Relaxed point defects in RuTe2 (Pnnm)

Each is one defect in a periodic cell, named by the atoms that it adds and removes. Nearby atoms may have rearranged, and its site needn't be the most stable one. Unless it was free, the lattice is the bulk crystal's, which may come from another functional.

One interstitial Ru atom (Ru17Te32, charge -1, atomic moments summing to 0.8 μB), loosely relaxed in r2SCAN+rVV10:
49
Lattice="-10.6216 0 0 -5.3108 -6.4196 8.0472 -5.3108 6.4196 8.0472" pbc="T T T"
Te -9.264 -0.974 2.003
Te -3.816 -0.887 2.033
Te -1.513 0.868 2.032
Te -6.627 1.01 2.015
Te -11.798 -2.321 4.011
Te -6.489 -2.349 3.995
Ru -10.617 0.027 4.029
Ru -5.304 -0.021 4.046
Te -4.144 2.333 4.024
Te -9.448 2.357 4.002
Ru -7.971 -3.194 6.016
Ru -13.259 -3.145 6.026
Te -14.459 -0.852 6.05
Te -9.136 -0.86 6.033
Te -12.109 0.86 6.037
Te -6.817 0.852 6.029
Ru -13.302 3.174 6.019
Ru -7.958 3.199 6.014
Ru -13.326 -6.374 8.046
Ru -10.495 -6.381 8.045
Te -14.725 -4.122 8.04
Te -9.411 -4.031 8.038
Ru -10.623 0.009 8.047
Ru -5.327 0.009 8.047
Te -14.786 2.328 8.035
Te -9.462 2.362 8.038
Te -6.545 4.03 8.048
Ru -5.455 6.348 8.045
Te -11.782 -2.311 8.053
Te -6.499 -2.341 8.051
Te -11.852 4.138 8.052
Te -14.462 -0.856 10.043
Ru -13.272 -3.153 10.067
Ru -7.983 -3.205 10.072
Te -9.138 -0.867 10.06
Te -6.82 0.846 10.065
Te -12.112 0.858 10.056
Ru -13.318 3.166 10.068
Ru -7.968 3.193 10.074
Ru -15.924 -0.02 12.047
Te -17.113 -2.345 12.077
Te -11.797 -2.32 12.068
Ru -10.617 0.028 12.063
Te -14.764 2.334 12.078
Te -9.443 2.356 12.101
Te -19.886 -0.975 14.089
Te -14.431 -0.882 14.059
Te -12.13 0.876 14.06
Te -17.25 1.01 14.076

One interstitial Ru atom (Ru17Te32, charge -3, atomic moments summing to 0.9 μB), loosely relaxed in r2SCAN+rVV10:
49
Lattice="-10.6216 0 0 -5.3108 -6.4196 8.0472 -5.3108 6.4196 8.0472" pbc="T T T"
Te -9.169 -0.879 2.022
Te -3.793 -0.903 2.037
Te -1.471 0.862 2.025
Te -6.796 0.824 2.067
Te -11.808 -2.354 4.034
Te -6.497 -2.348 4
Ru -10.64 -0.007 4.04
Ru -5.304 -0.011 4.025
Te -4.153 2.34 4.013
Te -9.477 2.335 4.058
Ru -13.412 -3.131 5.937
Ru -7.962 -3.228 6.006
Te -14.503 -0.834 6.021
Te -6.825 0.841 6.024
Te -12.12 0.904 6.011
Ru -13.305 3.201 6.038
Ru -7.95 3.184 6.037
Te -9.163 -0.904 6.056
Ru -11.904 -4.295 8.045
Te -14.654 -4.151 8.046
Te -9.358 -4.195 8.047
Te -6.49 -2.379 8.044
Te -12.169 -1.895 8.047
Ru -5.348 0.007 8.045
Ru -10.579 0.07 8.045
Te -14.786 2.328 8.047
Te -9.437 2.365 8.048
Te -11.833 4.058 8.043
Te -6.484 4.061 8.043
Ru -10.499 6.2 8.047
Ru -5.32 6.392 8.046
Te -9.166 -0.904 10.036
Ru -7.959 -3.226 10.085
Te -14.503 -0.834 10.07
Te -6.826 0.839 10.065
Te -12.121 0.904 10.079
Ru -13.302 3.202 10.052
Ru -7.945 3.187 10.054
Ru -13.413 -3.131 10.154
Te -9.475 2.335 12.032
Te -11.809 -2.355 12.059
Te -17.12 -2.346 12.093
Ru -15.926 -0.01 12.065
Ru -10.642 -0.006 12.051
Te -14.774 2.341 12.075
Te -17.42 0.827 14.023
Te -19.791 -0.878 14.068
Te -14.416 -0.905 14.054
Te -12.094 0.861 14.068

One interstitial Te atom (Ru16Te33, charge +2), relaxed in r2SCAN+rVV10:
49
Lattice="-10.6216 0 0 -5.3108 -6.4196 8.0472 -5.3108 6.4196 8.0472" pbc="T T T"
Te -7.991 0 -0.001
Te -3.801 -0.873 2.032
Te -1.52 0.881 2.032
Te -9.294 -1.046 2.212
Te -6.646 1.048 2.197
Te -6.467 -2.354 4.04
Te -11.808 -2.339 4.023
Te -4.137 2.348 4.022
Te -9.471 2.362 4.037
Ru -10.659 0.019 4.074
Ru -5.284 -0.009 4.073
Ru -13.281 -3.166 6.007
Ru -7.989 -3.2 6.032
Te -9.137 -0.854 6.044
Te -6.809 0.862 6.043
Ru -13.284 3.172 6.007
Ru -7.953 3.21 6.03
Te -14.445 -0.851 6.064
Te -12.121 0.858 6.063
Ru -10.538 -6.401 8.047
Te -14.858 -3.95 8.046
Te -9.453 -4.044 8.045
Te -11.798 -2.329 8.043
Te -6.538 -2.299 8.046
Ru -10.618 -0.011 8.045
Ru -5.325 0.021 8.045
Te -14.765 2.337 8.047
Te -9.408 2.311 8.045
Te -11.709 3.965 8.045
Te -6.488 4.053 8.045
Ru -5.403 6.412 8.045
Te -9.133 -0.853 10.044
Te -14.444 -0.85 10.028
Te -12.119 0.859 10.025
Te -6.805 0.863 10.049
Ru -13.279 -3.165 10.082
Ru -7.989 -3.201 10.059
Ru -13.283 3.173 10.085
Ru -7.952 3.209 10.059
Ru -15.905 -0.01 12.019
Ru -10.658 0.018 12.014
Te -17.091 -2.354 12.052
Te -11.809 -2.339 12.067
Te -14.757 2.347 12.07
Te -9.471 2.361 12.051
Te -9.292 -1.045 13.878
Te -17.267 1.047 13.894
Te -14.42 -0.871 14.061
Te -12.14 0.882 14.057

One interstitial Te atom (Ru16Te33, charge +4), loosely relaxed in r2SCAN+rVV10:
49
Lattice="-10.6216 0 0 -5.3108 -6.4196 8.0472 -5.3108 6.4196 8.0472" pbc="T T T"
Te -3.806 -0.877 2.013
Te -1.516 0.88 2.012
Te -9.268 -1.073 2.2
Te -6.658 1.089 2.226
Te -6.462 -2.365 4.042
Te -11.798 -2.332 4.007
Ru -10.65 0.022 4.046
Te -4.139 2.335 4.024
Te -9.475 2.361 4.049
Ru -5.29 -0.024 4.053
Ru -7.99 -3.201 6.035
Ru -13.279 -3.149 6.005
Te -9.139 -0.853 6.04
Te -12.115 0.849 6.039
Te -6.811 0.857 6.036
Ru -13.275 3.167 6.009
Ru -7.946 3.212 6.036
Te -14.449 -0.834 6.051
Te -13.271 -6.37 8.046
Ru -10.599 -6.41 8.045
Te -9.463 -4.057 8.042
Te -14.874 -3.899 8.04
Te -11.81 -2.31 8.05
Te -6.568 -2.287 8.049
Ru -10.631 0.007 8.043
Ru -5.323 0.009 8.046
Te -14.754 2.317 8.039
Te -9.384 2.299 8.039
Te -11.714 3.922 8.05
Te -6.478 4.059 8.049
Ru -5.339 6.413 8.047
Te -9.144 -0.856 10.049
Te -14.453 -0.84 10.042
Te -12.118 0.842 10.048
Ru -13.287 -3.157 10.085
Ru -8 -3.205 10.056
Te -6.814 0.853 10.055
Ru -13.285 3.158 10.08
Ru -7.957 3.205 10.053
Te -17.083 -2.364 12.038
Ru -15.911 -0.022 12.039
Ru -10.652 0.022 12.045
Te -11.793 -2.335 12.072
Te -14.763 2.339 12.076
Te -9.475 2.359 12.05
Te -9.27 -1.072 13.892
Te -17.281 1.09 13.866
Te -14.426 -0.875 14.079
Te -12.136 0.882 14.081

One interstitial Te atom (Ru16Te33, charge -2), loosely relaxed in r2SCAN+rVV10:
49
Lattice="-10.6216 0 0 -5.3108 -6.4196 8.0472 -5.3108 6.4196 8.0472" pbc="T T T"
Te -9.456 -1.118 2.14
Te -3.794 -0.881 2.05
Te -1.525 0.896 2.06
Te -6.518 1.089 2.122
Te -11.816 -2.336 4.035
Te -6.478 -2.34 3.982
Te -9.454 2.343 3.992
Te -4.123 2.338 4.035
Ru -10.688 0.027 4.103
Ru -5.249 -0.018 4.096
Ru -7.975 -3.181 6
Ru -13.276 -3.132 6.031
Te -9.136 -0.85 6.032
Te -6.8 0.864 6.026
Ru -13.272 3.149 6.024
Ru -7.954 3.196 5.998
Te -14.448 -0.847 6.08
Te -12.108 0.867 6.079
Ru -10.43 -6.392 8.044
Te -14.841 -4.002 8.039
Te -9.386 -4.034 8.04
Te -6.532 -2.304 8.048
Ru -10.604 -0.012 8.045
Ru -5.338 0.029 8.046
Te -14.779 2.336 8.039
Te -9.415 2.325 8.04
Te -6.556 4.047 8.049
Te -13.326 6.412 8.043
Ru -5.497 6.414 8.048
Te -11.775 -2.327 8.053
Te -11.722 4.029 8.051
Te -14.455 -0.855 10.014
Te -12.115 0.858 10.009
Ru -7.985 -3.184 10.088
Ru -13.286 -3.142 10.061
Te -9.138 -0.85 10.059
Te -6.801 0.863 10.067
Ru -13.28 3.14 10.064
Ru -7.963 3.193 10.091
Te -11.817 -2.333 12.047
Ru -15.873 -0.018 11.998
Ru -10.689 0.031 11.987
Te -17.1 -2.341 12.096
Te -14.744 2.337 12.062
Te -9.451 2.345 12.11
Te -9.462 -1.118 13.952
Te -14.411 -0.881 14.04
Te -12.142 0.898 14.034
Te -17.141 1.09 13.968

One interstitial Te atom (Ru16Te33, charge +3, atomic moments summing to 0.9 μB), loosely relaxed in r2SCAN+rVV10:
49
Lattice="-10.6216 0 0 -5.3108 -6.4196 8.0472 -5.3108 6.4196 8.0472" pbc="T T T"
Te -3.805 -0.874 2.023
Te -1.52 0.878 2.021
Te -9.286 -1.061 2.203
Te -6.654 1.072 2.21
Te -6.469 -2.358 4.037
Te -11.805 -2.333 4.012
Te -4.141 2.342 4.026
Ru -10.654 0.022 4.06
Ru -5.29 -0.016 4.062
Te -9.476 2.366 4.053
Ru -13.275 -3.153 6.009
Ru -7.984 -3.2 6.036
Te -9.131 -0.853 6.036
Te -6.808 0.863 6.038
Ru -13.273 3.17 6.006
Ru -7.943 3.215 6.034
Te -14.446 -0.839 6.054
Te -12.113 0.851 6.055
Te -13.276 -6.408 8.046
Ru -10.568 -6.407 8.045
Te -9.458 -4.053 8.039
Te -14.862 -3.93 8.039
Ru -10.616 -0.009 8.044
Ru -5.322 0.016 8.044
Te -14.761 2.333 8.037
Te -9.394 2.302 8.037
Ru -5.373 6.412 8.046
Te -11.804 -2.323 8.056
Te -6.549 -2.293 8.053
Te -11.707 3.938 8.051
Te -6.485 4.059 8.052
Te -14.451 -0.843 10.035
Te -12.116 0.846 10.033
Te -6.81 0.86 10.05
Ru -13.292 -3.161 10.086
Ru -8 -3.207 10.056
Te -9.135 -0.856 10.054
Ru -13.287 3.161 10.082
Ru -7.96 3.206 10.056
Te -17.092 -2.355 12.038
Ru -15.91 -0.013 12.029
Ru -10.654 0.023 12.03
Te -11.802 -2.333 12.065
Te -14.761 2.345 12.079
Te -9.474 2.365 12.057
Te -9.287 -1.061 13.888
Te -17.277 1.071 13.881
Te -14.424 -0.871 14.068
Te -12.138 0.881 14.069

One interstitial Te atom (Ru16Te33, charge +1, atomic moments summing to 0.9 μB), loosely relaxed in r2SCAN+rVV10:
49
Lattice="-10.6216 0 0 -5.3108 -6.4196 8.0472 -5.3108 6.4196 8.0472" pbc="T T T"
Te -3.801 -0.872 2.04
Te -1.521 0.881 2.039
Te -9.34 -1.069 2.17
Te -6.601 1.072 2.164
Te -6.47 -2.357 4.016
Te -11.808 -2.338 4.026
Te -4.135 2.341 4.03
Te -9.467 2.355 4.023
Ru -10.661 0.018 4.076
Ru -5.284 -0.014 4.078
Ru -7.983 -3.192 6.027
Ru -13.274 -3.142 6.024
Te -9.135 -0.85 6.04
Te -6.807 0.866 6.04
Ru -13.281 3.157 6.017
Ru -7.951 3.211 6.022
Te -14.45 -0.842 6.065
Te -12.118 0.853 6.058
Ru -10.504 -6.386 8.045
Te -14.85 -3.961 8.042
Te -9.425 -4.041 8.045
Ru -10.617 -0.007 8.043
Ru -5.33 0.022 8.047
Te -14.777 2.341 8.039
Te -9.407 2.315 8.041
Te -11.714 3.973 8.047
Te -6.513 4.048 8.047
Ru -5.433 6.395 8.046
Te -11.783 -2.33 8.053
Te -6.534 -2.302 8.052
Te -9.141 -0.856 10.048
Te -14.455 -0.849 10.029
Te -12.121 0.846 10.026
Ru -13.283 -3.15 10.07
Ru -7.99 -3.198 10.069
Te -6.813 0.859 10.053
Ru -13.288 3.15 10.069
Ru -7.957 3.205 10.067
Ru -15.904 -0.008 12.013
Ru -10.665 0.021 12.011
Te -17.093 -2.348 12.068
Te -11.807 -2.338 12.058
Te -14.754 2.347 12.069
Te -9.461 2.353 12.077
Te -9.342 -1.068 13.917
Te -17.222 1.075 13.927
Te -14.42 -0.868 14.049
Te -12.139 0.885 14.052
Te -18.603 0.001 16.091

One interstitial Te atom (Ru16Te33, charge -1, atomic moments summing to 0.8 μB), loosely relaxed in r2SCAN+rVV10:
49
Lattice="-10.6216 0 0 -5.3108 -6.4196 8.0472 -5.3108 6.4196 8.0472" pbc="T T T"
Te -3.799 -0.883 2.048
Te -9.404 -1.091 2.143
Te -1.526 0.887 2.052
Te -6.546 1.082 2.129
Te -11.813 -2.335 4.031
Te -6.481 -2.342 3.99
Te -4.131 2.339 4.037
Te -9.464 2.351 4.01
Ru -10.681 0.025 4.092
Ru -5.261 -0.018 4.089
Ru -7.976 -3.182 6.015
Ru -13.275 -3.133 6.033
Te -9.132 -0.848 6.028
Te -6.803 0.868 6.025
Ru -13.27 3.146 6.024
Ru -7.95 3.205 6.012
Te -14.447 -0.845 6.074
Te -12.109 0.855 6.078
Ru -10.447 -6.38 8.047
Te -14.847 -3.99 8.039
Te -9.404 -4.027 8.041
Ru -10.598 -0.014 8.046
Ru -5.34 0.024 8.041
Te -14.773 2.329 8.034
Te -9.413 2.32 8.04
Te -11.788 -2.321 8.058
Te -6.532 -2.306 8.056
Te -11.72 4.008 8.051
Te -6.538 4.035 8.055
Ru -5.483 6.391 8.051
Te -14.453 -0.852 10.01
Te -12.115 0.851 10.011
Ru -7.993 -3.192 10.081
Ru -13.292 -3.147 10.064
Te -9.139 -0.853 10.066
Te -6.805 0.858 10.06
Ru -13.287 3.139 10.061
Ru -7.963 3.191 10.083
Te -11.815 -2.336 12.047
Ru -15.877 -0.014 11.997
Ru -10.685 0.029 11.998
Te -17.103 -2.334 12.084
Te -14.747 2.346 12.066
Te -9.461 2.35 12.105
Te -9.427 -1.107 13.948
Te -14.413 -0.872 14.042
Te -12.138 0.896 14.046
Te -17.151 1.095 13.957
Te -18.616 -0.002 16.073

Ru in place of one Te atom (Ru17Te31, charge +2), loosely relaxed in r2SCAN+rVV10:
48
Lattice="-10.6216 0 0 -5.3108 -6.4196 8.0472 -5.3108 6.4196 8.0472" pbc="T T T"
Te -9.11 -0.863 2.037
Te -3.814 -0.868 1.991
Te -6.817 0.838 1.982
Te -1.461 0.886 2.029
Te -11.792 -2.364 4.038
Te -6.48 -2.356 4.01
Ru -10.627 -0.019 4.023
Ru -5.306 -0.011 4.007
Te -9.481 2.322 4.009
Te -4.154 2.341 4.016
Ru -7.96 -3.223 6.023
Te -14.453 -0.852 6.034
Te -9.12 -0.871 6.041
Te -12.119 0.848 6.029
Te -6.816 0.857 6.023
Ru -13.284 3.205 6.035
Ru -7.961 3.216 6.003
Ru -13.405 -3.293 6.168
Ru -15.715 -6.075 8.045
Te -9.448 -4.082 8.032
Ru -14.798 -3.93 8.038
Te -6.362 -2.44 8.048
Ru -10.637 -0.019 8.04
Ru -5.314 0.015 8.041
Te -14.774 2.35 8.034
Te -9.451 2.331 8.031
Te -6.481 4.082 8.049
Ru -10.616 6.405 8.04
Te -11.801 -2.381 8.053
Te -11.777 4.044 8.052
Ru -13.418 -3.301 9.922
Te -14.452 -0.854 10.046
Te -9.121 -0.871 10.039
Ru -7.977 -3.23 10.059
Te -12.118 0.847 10.052
Te -6.814 0.857 10.06
Ru -13.302 3.197 10.051
Ru -7.98 3.207 10.077
Te -11.79 -2.357 12.029
Te -17.098 -2.364 12.058
Ru -15.927 -0.017 12.075
Ru -10.623 -0.013 12.061
Te -14.776 2.336 12.084
Te -9.484 2.332 12.09
Te -19.732 -0.863 14.05
Te -14.432 -0.866 14.091
Te -17.436 0.84 14.097
Te -12.079 0.888 14.058

Ru in place of one Te atom (Ru17Te31, charge +4), loosely relaxed in r2SCAN+rVV10:
48
Lattice="-10.6216 0 0 -5.3108 -6.4196 8.0472 -5.3108 6.4196 8.0472" pbc="T T T"
Te -3.798 -0.906 1.993
Te -6.826 0.8 1.999
Te -1.441 0.864 2.002
Te -9.108 -0.894 2.051
Ru -10.611 -0.034 4.029
Ru -5.28 -0.021 3.997
Te -9.465 2.306 4.005
Te -4.114 2.331 3.977
Te -11.772 -2.373 4.06
Te -6.47 -2.364 4.054
Te -14.4 -0.847 6.022
Te -12.087 0.848 6.03
Te -6.769 0.863 6.029
Ru -13.258 3.196 5.994
Ru -7.943 3.197 6.005
Te -9.089 -0.864 6.072
Ru -13.382 -3.317 6.173
Ru -7.937 -3.217 6.22
Ru -15.679 -6.108 8.049
Te -9.549 -4.152 8.04
Ru -14.75 -3.981 8.044
Ru -15.878 0.017 8.047
Ru -10.623 -0.028 8.047
Te -9.441 2.324 8.038
Te -14.735 2.351 8.039
Ru -10.623 6.383 8.045
Te -11.816 -2.369 8.058
Te -6.2 -2.394 8.055
Te -11.772 4.024 8.057
Te -6.452 4.062 8.055
Ru -13.393 -3.327 9.928
Ru -7.951 -3.225 9.875
Te -9.094 -0.868 10.022
Te -14.404 -0.853 10.072
Te -12.091 0.843 10.065
Te -6.773 0.859 10.063
Ru -13.279 3.185 10.102
Ru -7.96 3.188 10.089
Te -17.088 -2.366 12.025
Te -11.771 -2.37 12.02
Ru -15.903 -0.021 12.095
Ru -10.609 -0.031 12.067
Te -14.738 2.33 12.136
Te -9.465 2.31 12.106
Te -19.728 -0.891 14.044
Te -14.416 -0.903 14.098
Te -17.447 0.805 14.092
Te -12.061 0.867 14.094

Ru in place of one Te atom (Ru17Te31, charge -2), loosely relaxed in r2SCAN+rVV10:
48
Lattice="-10.6216 0 0 -5.3108 -6.4196 8.0472 -5.3108 6.4196 8.0472" pbc="T T T"
Te -3.809 -0.853 2.016
Te -9.129 -0.848 1.984
Te -6.827 0.864 1.975
Te -1.446 0.882 1.988
Te -11.797 -2.339 4.024
Te -6.49 -2.349 4.019
Ru -10.611 0.007 4.016
Ru -5.324 0 4.017
Te -9.471 2.352 4
Te -4.16 2.356 4.017
Ru -7.966 -3.226 6.026
Te -14.466 -0.871 6.033
Te -9.116 -0.881 6.043
Te -12.122 0.851 6.018
Te -6.805 0.856 6.045
Ru -13.283 3.2 6.034
Ru -7.985 3.201 6.026
Ru -13.349 -3.218 6.071
Ru -5.322 -6.394 8.043
Te -9.445 -4.07 8.045
Ru -14.727 -3.986 8.042
Te -6.227 -2.543 8.043
Te -11.839 -2.367 8.039
Ru -15.9 0.014 8.042
Ru -10.637 -0.02 8.04
Te -9.468 2.336 8.043
Te -14.784 2.36 8.045
Te -11.791 4.07 8.039
Te -6.501 4.087 8.04
Ru -10.611 6.408 8.042
Ru -13.348 -3.217 10.01
Te -9.117 -0.881 10.036
Te -6.804 0.854 10.039
Ru -13.275 3.202 10.05
Ru -7.963 -3.225 10.062
Te -14.466 -0.871 10.051
Te -12.121 0.85 10.063
Ru -7.981 3.201 10.059
Te -17.115 -2.347 12.071
Te -11.8 -2.34 12.062
Ru -15.944 0.001 12.067
Ru -10.611 0.005 12.066
Te -9.468 2.349 12.082
Te -14.778 2.356 12.063
Te -14.43 -0.852 14.067
Te -19.752 -0.847 14.1
Te -17.449 0.863 14.107
Te -12.065 0.884 14.095

Ru in place of one Te atom (Ru17Te31, charge +1, atomic moments summing to 1 μB), loosely relaxed in r2SCAN+rVV10:
48
Lattice="-10.6216 0 0 -5.3108 -6.4196 8.0472 -5.3108 6.4196 8.0472" pbc="T T T"
Te -3.801 -0.862 2.005
Te -9.111 -0.84 2.027
Te -6.807 0.834 1.983
Te -1.456 0.888 2.015
Te -11.798 -2.353 4.031
Te -6.482 -2.352 4.021
Ru -10.628 -0.007 4.03
Ru -5.304 -0.005 4.014
Te -9.486 2.335 4.005
Te -4.15 2.347 4.014
Ru -7.966 -3.222 6.029
Te -14.454 -0.859 6.036
Te -9.123 -0.872 6.047
Te -12.127 0.854 6.031
Te -6.816 0.856 6.029
Ru -13.282 3.212 6.029
Ru -7.968 3.21 6.006
Ru -13.396 -3.293 6.152
Ru -15.798 -6.206 8.042
Te -9.452 -4.083 8.039
Ru -14.774 -3.931 8.04
Te -6.331 -2.455 8.048
Ru -10.646 -0.019 8.039
Ru -5.311 0.02 8.042
Te -9.453 2.327 8.033
Te -14.767 2.355 8.036
Te -11.777 4.045 8.049
Te -6.475 4.08 8.046
Ru -10.602 6.395 8.04
Te -11.812 -2.385 8.052
Ru -13.406 -3.3 9.938
Te -14.454 -0.862 10.047
Te -9.128 -0.876 10.032
Te -12.127 0.852 10.048
Ru -7.975 -3.228 10.057
Te -6.82 0.851 10.054
Ru -13.295 3.205 10.056
Ru -7.98 3.202 10.073
Te -11.793 -2.353 12.04
Te -17.105 -2.346 12.055
Ru -15.924 -0.002 12.068
Ru -10.628 -0.006 12.052
Te -9.481 2.333 12.091
Te -14.773 2.352 12.084
Te -14.419 -0.858 14.076
Te -19.734 -0.84 14.056
Te -17.429 0.835 14.097
Te -12.075 0.891 14.068

Ru in place of one Te atom (Ru17Te31, charge -1, atomic moments summing to 1 μB), loosely relaxed in r2SCAN+rVV10:
48
Lattice="-10.6216 0 0 -5.3108 -6.4196 8.0472 -5.3108 6.4196 8.0472" pbc="T T T"
Te -9.133 -0.85 1.986
Te -3.808 -0.858 2.011
Te -6.829 0.846 1.978
Te -1.452 0.876 1.996
Te -11.791 -2.34 4.021
Te -6.491 -2.346 4.015
Ru -10.614 0.003 4.02
Ru -5.32 0.004 4.012
Te -9.476 2.348 3.997
Te -4.155 2.356 4.015
Ru -7.966 -3.227 6.023
Te -14.462 -0.862 6.03
Te -9.117 -0.879 6.041
Te -12.121 0.847 6.026
Te -6.807 0.853 6.041
Ru -13.281 3.2 6.033
Ru -7.978 3.202 6.016
Ru -13.358 -3.241 6.099
Ru -5.308 -6.376 8.042
Te -9.449 -4.071 8.042
Ru -14.695 -3.928 8.04
Te -6.268 -2.516 8.043
Te -11.82 -2.365 8.043
Ru -15.911 0.011 8.041
Ru -10.629 -0.016 8.042
Te -9.464 2.342 8.042
Te -14.787 2.359 8.041
Te -11.789 4.065 8.041
Te -6.496 4.091 8.043
Ru -10.614 6.406 8.042
Ru -13.362 -3.244 9.984
Te -9.116 -0.879 10.041
Te -6.805 0.852 10.042
Ru -7.967 -3.228 10.062
Te -14.461 -0.862 10.052
Te -12.12 0.847 10.058
Ru -13.281 3.2 10.05
Ru -7.978 3.201 10.069
Te -17.114 -2.345 12.068
Te -11.794 -2.341 12.061
Ru -15.94 0.004 12.071
Ru -10.614 0.002 12.063
Te -9.474 2.346 12.088
Te -14.774 2.356 12.07
Te -14.429 -0.856 14.073
Te -19.754 -0.849 14.098
Te -17.449 0.847 14.105
Te -12.073 0.878 14.088

Te in place of one Ru atom (Ru15Te33, charge +2), loosely relaxed in r2SCAN+rVV10:
48
Lattice="-10.6216 0 0 -5.3108 -6.4196 8.0472 -5.3108 6.4196 8.0472" pbc="T T T"
Te -3.846 -0.901 2.007
Te -6.777 0.89 2.003
Te -8.991 -0.908 2.245
Te -1.636 0.901 2.243
Te -11.788 -2.353 4.002
Te -6.454 -2.358 4.028
Ru -5.316 -0.005 4.013
Te -4.17 2.343 4.036
Te -9.461 2.353 4.017
Ru -10.624 -0.001 4.079
Ru -13.253 -3.172 6.019
Ru -7.988 -3.189 6.024
Te -14.43 -0.842 6.006
Te -6.809 0.84 6.016
Ru -13.246 3.19 6.02
Ru -7.978 3.172 6.02
Te -9.131 -0.857 6.051
Te -12.11 0.857 6.056
Te -9.457 -4.069 8.042
Te -14.695 -3.841 8.04
Ru -15.927 -0.005 8.042
Ru -10.621 -0.006 8.044
Te -14.717 2.317 8.038
Te -9.485 2.328 8.037
Ru -10.62 6.412 8.048
Te -5.312 6.416 8.045
Te -11.758 -2.34 8.05
Te -6.527 -2.322 8.052
Te -6.55 3.835 8.051
Te -11.786 4.055 8.052
Te -9.133 -0.86 10.035
Te -12.11 0.854 10.034
Ru -13.265 -3.176 10.071
Ru -7.998 -3.194 10.07
Te -14.431 -0.843 10.077
Te -6.808 0.833 10.073
Ru -13.26 3.183 10.069
Ru -7.992 3.159 10.07
Ru -10.623 -0.005 12.01
Te -17.072 -2.353 12.054
Te -11.78 -2.362 12.074
Ru -15.931 -0.001 12.076
Te -9.463 2.35 12.087
Te -14.797 2.354 12.066
Te -19.607 -0.905 13.845
Te -12.252 0.905 13.845
Te -14.465 -0.894 14.086
Te -17.393 0.892 14.09

Te in place of one Ru atom (Ru15Te33, charge +4), loosely relaxed in r2SCAN+rVV10:
48
Lattice="-10.6216 0 0 -5.3108 -6.4196 8.0472 -5.3108 6.4196 8.0472" pbc="T T T"
Te -3.852 -0.907 2.002
Te -6.771 0.895 1.999
Te -8.997 -0.906 2.26
Te -1.628 0.894 2.261
Te -11.789 -2.36 4.006
Te -6.445 -2.357 4.029
Ru -10.62 -0.001 4.033
Ru -5.314 -0.007 4.008
Te -4.177 2.34 4.037
Te -9.459 2.364 4.021
Ru -13.259 -3.175 6.015
Ru -7.963 -3.211 6.024
Te -9.133 -0.868 6.049
Te -14.424 -0.831 6.008
Te -6.815 0.831 6.013
Te -12.107 0.868 6.049
Ru -13.273 3.212 6.019
Ru -7.972 3.178 6.017
Te -9.456 -4.07 8.042
Te -14.672 -3.849 8.038
Ru -10.623 -0.004 8.045
Ru -5.309 -0.004 8.042
Te -14.754 2.328 8.038
Te -9.484 2.33 8.038
Te -11.787 4.06 8.047
Ru -10.62 6.414 8.047
Te -5.311 6.417 8.046
Te -11.759 -2.339 8.05
Te -6.491 -2.335 8.053
Te -6.572 3.843 8.052
Te -9.136 -0.874 10.039
Te -12.111 0.861 10.041
Ru -13.272 -3.183 10.073
Ru -7.973 -3.219 10.071
Te -14.429 -0.837 10.077
Te -6.817 0.823 10.076
Ru -13.28 3.205 10.067
Ru -7.985 3.165 10.075
Te -11.784 -2.37 12.069
Te -17.068 -2.347 12.052
Ru -15.93 0.001 12.081
Ru -10.622 -0.007 12.057
Te -14.8 2.352 12.062
Te -9.458 2.355 12.084
Te -19.614 -0.899 13.83
Te -12.245 0.901 13.83
Te -14.472 -0.9 14.09
Te -17.388 0.899 14.094

Te in place of one Ru atom (Ru15Te33, charge -2), loosely relaxed in r2SCAN+rVV10:
48
Lattice="-10.6216 0 0 -5.3108 -6.4196 8.0472 -5.3108 6.4196 8.0472" pbc="T T T"
Ru -5.275 -0.006 0.011
Te -9.123 -0.88 1.982
Te -6.793 0.836 2.045
Te -3.882 -0.906 2.066
Te -1.698 0.923 2.51
Te -11.771 -2.349 4.008
Te -6.473 -2.317 4.03
Te -9.437 2.353 4.008
Ru -10.578 -0.007 4.09
Ru -5.315 0.002 4.07
Te -4.169 2.369 4.085
Ru -13.218 -3.195 6.029
Ru -7.987 -3.148 6.008
Ru -13.206 3.192 6.016
Ru -7.991 3.196 6.031
Te -14.417 -0.896 6.052
Te -9.093 -0.837 6.053
Te -12.083 0.844 6.082
Te -6.773 0.876 6.08
Te -6.435 -6.06 7.983
Ru -10.584 -0.004 8.044
Te -6.473 3.976 8.05
Te -14.64 -4.072 8.057
Te -9.373 -4.094 8.054
Te -11.73 -2.369 8.05
Te -6.452 -2.4 8.05
Ru -15.904 -0.072 8.059
Te -14.619 2.233 8.054
Te -9.453 2.349 8.051
Te -11.779 4.081 8.052
Te -9.084 -0.852 10.037
Te -12.071 0.847 10.004
Te -6.779 0.875 10.031
Ru -13.211 -3.195 10.08
Ru -7.986 -3.18 10.12
Te -14.412 -0.894 10.064
Ru -13.19 3.192 10.087
Ru -7.996 3.204 10.067
Ru -15.958 -0.013 12.042
Ru -10.531 -0.028 12.001
Te -14.783 2.361 12.027
Te -17.1 -2.327 12.084
Te -11.763 -2.347 12.09
Te -9.43 2.348 12.099
Te -12.429 0.953 13.398
Te -19.743 -0.875 14.119
Te -14.513 -0.92 14.056
Te -17.413 0.84 14.065
